Relaxed point defects in Ga7AlAs8 (F-43m)

Each is one defect in a periodic cell, named by the atoms that it adds and removes. Nearby atoms may have rearranged, and its site needn't be the most stable one. Unless it was free, the lattice is the bulk crystal's, which may come from another functional.

In in place of one Al atom (Al7As64Ga56In), loosely relaxed in r2SCAN:
128
Lattice="-11.3375 0 11.3375 0 11.3375 11.3375 -11.3375 11.3375 0" pbc="T T T"
Ga -5.67 5.669 0
As -1.418 1.417 1.417
As -4.251 4.249 1.413
As -7.089 7.087 1.416
As -9.92 9.92 1.416
Ga -2.834 5.667 2.834
As -4.246 1.416 4.246
As -9.919 7.089 4.246
As -4.249 7.086 4.249
As -7.087 9.921 4.25
As -9.929 12.744 4.248
As -1.413 4.248 4.25
As -7.083 4.252 4.256
As -12.735 9.938 4.257
Ga -5.667 0.004 5.667
Ga -8.503 2.833 5.668
Ga -11.335 5.671 5.665
Al -5.669 5.675 5.667
Ga 0 5.668 5.67
Ga -14.15 8.524 5.661
Ga -8.504 8.505 5.671
Ga -2.833 8.503 5.668
Al -11.335 11.347 5.671
Ga -5.669 11.338 5.668
Ga -14.171 14.172 5.671
Ga -8.52 14.153 5.662
As -7.088 1.413 7.089
As -9.923 4.249 7.086
As -4.257 4.254 7.081
As -12.756 7.084 7.081
As -7.088 7.084 7.088
As -1.415 7.087 7.09
As -15.591 9.917 7.08
As -9.926 9.923 7.083
As -4.251 9.922 7.087
As -12.756 12.752 7.089
As -7.085 12.757 7.085
As -9.915 15.59 7.084
Ga -11.341 2.833 8.505
Ga -14.148 5.667 8.526
Ga -8.504 5.667 8.504
Ga -17.008 8.525 8.524
Ga -11.335 8.501 8.5
Ga -5.671 8.505 8.504
Ga -14.175 11.335 8.501
Ga -8.501 11.333 8.5
Ga -2.832 11.339 8.505
Ga -17.004 14.171 8.503
Ga -11.338 14.175 8.5
Ga -5.662 14.153 8.521
Ga -14.17 17.001 8.503
Ga -8.519 17.013 8.519
As -9.917 1.418 9.918
As -7.086 4.249 9.923
As -12.738 4.253 9.937
As -15.59 7.085 9.92
As -9.919 7.087 9.919
As -4.246 7.089 9.919
As -18.418 9.935 9.936
As -12.754 9.919 9.92
As -7.084 9.922 9.925
As -1.416 9.919 9.92
As -4.248 12.744 9.929
As -15.585 12.754 9.919
As -9.918 12.755 9.917
As -12.752 15.588 9.925
As -7.085 15.59 9.916
As -9.928 18.424 9.929
Ga -11.336 0.002 11.336
Ga -14.168 2.833 11.333
Al -11.338 5.678 11.336
Ga -5.665 5.67 11.335
Ga -19.841 8.506 11.333
Ga -14.173 8.503 11.34
Ga -8.501 8.5 11.337
Al -17.002 11.343 11.336
Ga -11.337 11.339 11.337
Al -5.673 11.347 11.333
Ga -19.842 14.171 11.341
Ga -14.174 14.174 11.337
Ga -8.501 14.175 11.339
Al -11.334 17.007 11.333
Ga -14.169 19.845 11.341
As -9.938 4.255 12.736
As -4.258 9.939 12.734
As -18.424 12.74 12.741
As -12.739 18.421 12.739
As -12.756 7.085 12.755
As -7.081 7.084 12.755
As -15.593 9.923 12.75
As -9.92 9.919 12.754
As -12.756 12.754 12.756
As -7.089 12.752 12.756
As -15.59 15.593 12.758
As -9.926 15.589 12.75
Ga -8.525 5.667 14.147
Ga -5.661 8.524 14.149
Ga -17.01 14.15 14.15
Ga -17.004 8.503 14.17
Ga -11.34 8.502 14.173
Ga -19.842 11.339 14.169
Ga -14.173 11.332 14.172
Ga -8.501 11.335 14.175
Ga -22.669 14.171 14.168
Ga -11.336 14.174 14.174
Ga -5.671 14.172 14.171
Ga -14.151 17.016 14.151
Ga -8.503 17.001 14.17
Ga -11.341 19.845 14.169
Ga -14.168 22.668 14.167
As -18.497 15.519 15.509
As -15.524 18.493 15.522
As -9.92 7.084 15.59
As -12.751 9.921 15.593
As -7.08 9.917 15.59
As -15.589 12.754 15.589
As -9.918 12.754 15.586
As -12.758 15.593 15.589
Ga -8.524 8.526 17.008
Al -11.338 11.343 17.001
Ga -14.149 14.15 17.009
In -17.006 16.997 17.008
As -9.937 9.936 18.417
As -12.742 12.74 18.425
As -15.508 15.516 18.498
As -18.491 18.499 18.49
Ga -22.669 19.844 19.841
Ga -19.842 22.668 19.842
